Relaxed surfaces of CuAlGeSe4 (I-4)

Miller indices refer to the conventional cell with roughly a = 5.6 Å, c = 10.6 Å. A slab's termination, or an adsorbate's site, needn't be the most stable one. Unless it was free, the lattice is the bulk crystal's, which may come from another functional.

A (100) slab (4 Al, 4 Cu, 4 Ge and 16 Se atoms), relaxed in r2SCAN+rVV10:
28
Lattice="5.552 0 0 0 10.5801 0 0 0 25.3301" pbc="T T F"
Se 4.24 1.226 6.926
Se 1.608 4.058 7.175
Ge 3.021 2.53 8.299
Cu 5.31 0.413 8.827
Al 0.569 4.76 9.119
Se 1.419 6.868 9.748
Se 4.139 9.227 9.812
Se 1.513 1.478 9.91
Se 4.185 3.84 10.036
Cu 2.644 5.327 11.11
Al 2.797 0.02 11.264
Ge 5.51 7.976 11.306
Se 1.338 3.943 12.622
Se 4.089 6.603 12.629
Se 4.239 1.313 12.701
Se 1.438 9.233 12.708
Ge 2.818 2.686 14.024
Al 5.531 5.31 14.066
Cu 0.132 0.037 14.22
Se 4.143 9.13 15.294
Se 1.263 6.768 15.42
Se 4.189 3.937 15.519
Se 1.357 1.578 15.582
Al 2.207 10.05 16.211
Cu 3.018 5.703 16.503
Ge 5.307 7.82 17.031
Se 1.168 9.348 18.155
Se 4.088 6.516 18.404

A (110) slab (8 Al, 8 Cu, 8 Ge and 32 Se atoms), relaxed in r2SCAN+rVV10:
56
Lattice="7.8518 0 0 0 10.5801 0 0 0 29.8435" pbc="T T F"
Se 3.536 9.147 7.154
Se 6.467 3.173 7.577
Ge 1.338 8.666 7.934
Se 1.555 6.177 8.159
Al 4.027 0.119 8.877
Se 2.022 1.501 8.88
Se 5.673 6.679 8.944
Al 7.426 4.954 8.953
Se 6.142 1.336 9.121
Cu 0.23 10.467 9.125
Cu 3.509 5.698 9.358
Se 3.91 3.99 10.92
Ge 5.817 7.951 10.946
Se 3.908 9.367 10.935
Ge 1.907 2.681 10.963
Se 7.743 3.92 11.098
Se 0.074 9.093 11.06
Al 7.834 0.021 12.949
Se 5.873 1.411 12.906
Al 3.919 5.304 12.944
Se 1.975 6.712 12.88
Cu 3.924 0.022 12.984
Se 1.947 1.392 12.974
Cu 7.845 5.374 12.994
Se 5.853 6.717 12.991
Ge 5.897 2.671 14.931
Se 0.064 3.949 14.925
Se 3.868 3.926 14.907
Ge 1.955 7.961 14.913
Se 3.984 9.216 14.936
Se 7.788 9.239 14.919
Cu 0.007 0.084 16.85
Al 3.932 0.014 16.899
Se 1.999 1.427 16.852
Al 0.018 5.311 16.894
Cu 3.927 5.312 16.859
Se 1.978 6.701 16.938
Se 5.904 6.682 16.87
Se 5.877 1.422 16.963
Se 0.108 9.21 18.746
Se 7.778 3.803 18.784
Ge 2.035 2.661 18.898
Se 3.944 4.077 18.908
Ge 5.945 7.971 18.881
Se 3.942 9.28 18.923
Cu 4.342 0.408 20.486
Cu 7.622 5.177 20.719
Se 1.71 6.626 20.722
Se 2.179 1.389 20.9
Al 0.426 10.244 20.89
Al 3.825 5.409 20.966
Se 5.83 6.791 20.964
Se 6.297 0.887 21.685
Ge 6.513 3.376 21.909
Se 1.384 8.463 22.267
Se 4.316 3.857 22.69

A (103) slab (8 Al, 8 Cu, 8 Ge and 32 Se atoms), relaxed in r2SCAN+rVV10 with the first 18 atoms held:
56
Lattice="10.2492 0 0 3.0075 10.689 0 0 0 26.0475" pbc="T T F"
Se 3.467 3.307 11.19
Se 4.971 8.651 11.19
Se 6.958 2.323 11.879
Se 8.461 7.668 11.879
Al 8.468 0.501 12.28
Al 9.972 5.846 12.28
Se 0.413 1.369 12.725
Se 1.916 6.714 12.725
Ge 3.344 4.827 13.024
Ge 4.847 10.171 13.024
Se 4.041 0.35 13.323
Se 5.545 5.694 13.323
Cu 6.965 3.808 13.768
Cu 8.468 9.153 13.768
Se 9.205 4.576 14.167
Se 10.709 9.921 14.167
Se 2.446 3.593 14.856
Se 3.95 8.937 14.856
Se 4.106 3.108 7.559
Se 5.17 7.962 7.654
Ge 1.66 3.035 8.012
Se 7.955 2.235 8.052
Se 9.394 7.524 8.062
Cu 5.755 1.652 8.406
Cu 7.158 7.046 8.372
Se 3.219 6.771 8.678
Se 1.058 0.836 8.809
Al 5.658 9.799 9.216
Al 4.319 4.685 9.321
Se 7.815 10.688 9.745
Ge 9.342 8.825 9.943
Ge 7.878 3.47 9.966
Se 6.494 5.407 9.957
Se 10.058 4.398 10.377
Se 11.523 9.744 10.35
Cu 1.241 2.438 10.624
Cu 2.739 7.835 10.761
Al 3.92 1.698 15.254
Al 5.397 7.067 15.306
Se 6.108 2.652 15.732
Se 7.59 8.028 15.742
Ge 7.552 0.776 15.982
Ge 8.993 6.141 15.957
Se 11.311 6.775 16.175
Se 9.865 1.49 16.274
Cu 2.521 4.929 16.872
Cu 3.902 10.246 16.901
Se 3.083 0.757 17.26
Se 4.485 6.232 17.383
Al 11.768 8.679 17.481
Al 9.976 3.384 17.65
Se 8.225 4.906 17.825
Se 10.041 10.191 17.911
Ge 3.664 2.968 18.226
Se 3.605 8.547 18.514
Se 1.54 3.981 18.97

A (103) slab (8 Al, 8 Cu, 8 Ge and 32 Se atoms), relaxed in r2SCAN+rVV10 with the first 18 atoms held:
56
Lattice="10.2492 0 0 3.0075 10.689 0 0 0 26.0475" pbc="T T F"
Se 3.467 3.307 11.19
Se 4.971 8.651 11.19
Se 6.958 2.323 11.879
Se 8.461 7.668 11.879
Al 8.468 0.501 12.28
Al 9.972 5.846 12.28
Se 0.413 1.369 12.725
Se 1.916 6.714 12.725
Ge 3.344 4.827 13.024
Ge 4.847 10.171 13.024
Se 4.041 0.35 13.323
Se 5.545 5.694 13.323
Cu 6.965 3.808 13.768
Cu 8.468 9.153 13.768
Se 9.205 4.576 14.167
Se 10.709 9.921 14.167
Se 2.446 3.593 14.856
Se 3.95 8.937 14.856
Se 4.109 3.098 7.559
Se 5.178 7.957 7.65
Ge 1.663 3.029 8.021
Se 7.957 2.218 8.056
Se 9.397 7.524 8.059
Cu 5.761 1.645 8.401
Cu 7.169 7.034 8.365
Se 3.226 6.767 8.676
Se 1.055 0.831 8.806
Al 5.655 9.794 9.219
Al 4.317 4.677 9.323
Se 7.814 10.683 9.739
Se 6.498 5.399 9.941
Ge 7.883 3.464 9.973
Ge 9.345 8.822 9.951
Se 11.525 9.743 10.345
Se 10.059 4.398 10.372
Cu 1.242 2.433 10.623
Cu 2.74 7.832 10.76
Al 3.919 1.7 15.256
Al 5.388 7.051 15.321
Se 6.11 2.651 15.725
Se 7.586 8.022 15.734
Ge 7.551 0.777 15.986
Ge 9.001 6.146 15.963
Se 11.316 6.785 16.194
Se 9.861 1.501 16.257
Cu 2.524 4.927 16.877
Cu 3.894 10.262 16.904
Se 3.08 0.761 17.258
Se 4.507 6.18 17.374
Al 11.759 8.686 17.526
Al 9.983 3.384 17.646
Se 8.23 4.904 17.823
Se 10.014 10.198 17.906
Ge 3.676 2.965 18.242
Se 3.584 8.615 18.552
Se 1.546 3.979 18.968

A (001) slab (6 Al, 6 Cu, 6 Ge and 24 Se atoms), relaxed in r2SCAN+rVV10 with the first 14 atoms held:
42
Lattice="5.552 0 0 0 11.1041 0 0 0 28.7472" pbc="T T F"
Ge 0 2.776 12.36
Ge 0 8.328 12.36
Se 1.431 1.346 13.623
Se 4.121 4.206 13.623
Se 1.431 6.898 13.623
Se 4.121 9.758 13.623
Cu 0 0 15.005
Al 2.776 2.776 15.005
Cu 0 5.552 15.005
Al 2.776 8.328 15.005
Se 4.206 1.431 16.387
Se 1.346 4.121 16.387
Se 4.206 6.983 16.387
Se 1.346 9.673 16.387
Ge 3.415 6.452 7.447
Ge 2.137 10.204 7.447
Se 1.467 1.298 8.336
Se 4.085 4.254 8.336
Se 1.194 6.929 8.264
Se 4.358 9.727 8.264
Cu 2.776 8.328 9.485
Al -0.001 0.085 9.75
Cu 2.776 2.776 9.712
Al 0.001 5.467 9.75
Se 4.096 1.355 11.14
Se 1.456 4.197 11.14
Se 4.106 6.922 11.062
Se 1.446 9.734 11.062
Ge 2.776 0.001 17.64
Ge 2.776 5.551 17.64
Se 1.413 1.379 18.979
Se 4.139 4.173 18.979
Se 1.413 6.93 18.979
Se 4.139 9.726 18.979
Al 0 0 20.354
Cu 2.776 2.776 20.408
Al 0 5.552 20.354
Cu 2.776 8.328 20.407
Se 4.663 1.903 21.689
Se 0.889 3.649 21.689
Se 4.663 7.455 21.688
Se 0.89 9.201 21.688

A (100) slab (6 Al, 6 Cu, 6 Ge and 24 Se atoms), relaxed in r2SCAN+rVV10 with the first 18 atoms held:
42
Lattice="5.552 0 0 0 10.5801 0 0 0 30.8821" pbc="T T F"
Se 4.206 1.382 12.622
Se 1.345 3.908 12.623
Se 4.122 6.672 12.708
Se 1.431 9.198 12.707
Cu 0 0 14.053
Ge 2.776 2.645 14.053
Al 0 5.29 14.053
Se 1.43 6.672 15.398
Se 4.121 9.198 15.399
Se 1.346 1.382 15.484
Se 4.207 3.908 15.483
Al 2.776 0 16.829
Cu 2.776 5.29 16.829
Ge 0 7.935 16.829
Se 4.206 1.382 18.174
Se 1.345 3.908 18.175
Se 4.122 6.672 18.26
Se 1.431 9.198 18.259
Se 4.185 1.234 6.927
Se 1.567 4.038 7.126
Ge 2.958 2.524 8.308
Cu 5.267 0.402 8.809
Al 0.468 4.794 9.006
Se 1.437 6.796 9.78
Se 4.126 9.204 9.81
Se 1.463 1.453 9.906
Se 4.149 3.873 10.006
Cu 2.707 5.353 11.235
Al 2.772 0.006 11.258
Ge 5.528 7.966 11.288
Cu 0.069 0.062 19.648
Ge 2.8 2.676 19.594
Al 0.004 5.296 19.624
Se 4.179 9.163 20.876
Se 1.313 6.743 20.976
Se 1.339 1.506 21.102
Se 4.202 3.914 21.072
Al 2.308 10.084 21.876
Cu 3.062 5.692 22.074
Ge 5.37 7.814 22.574
Se 1.209 9.328 23.756
Se 4.143 6.524 23.955
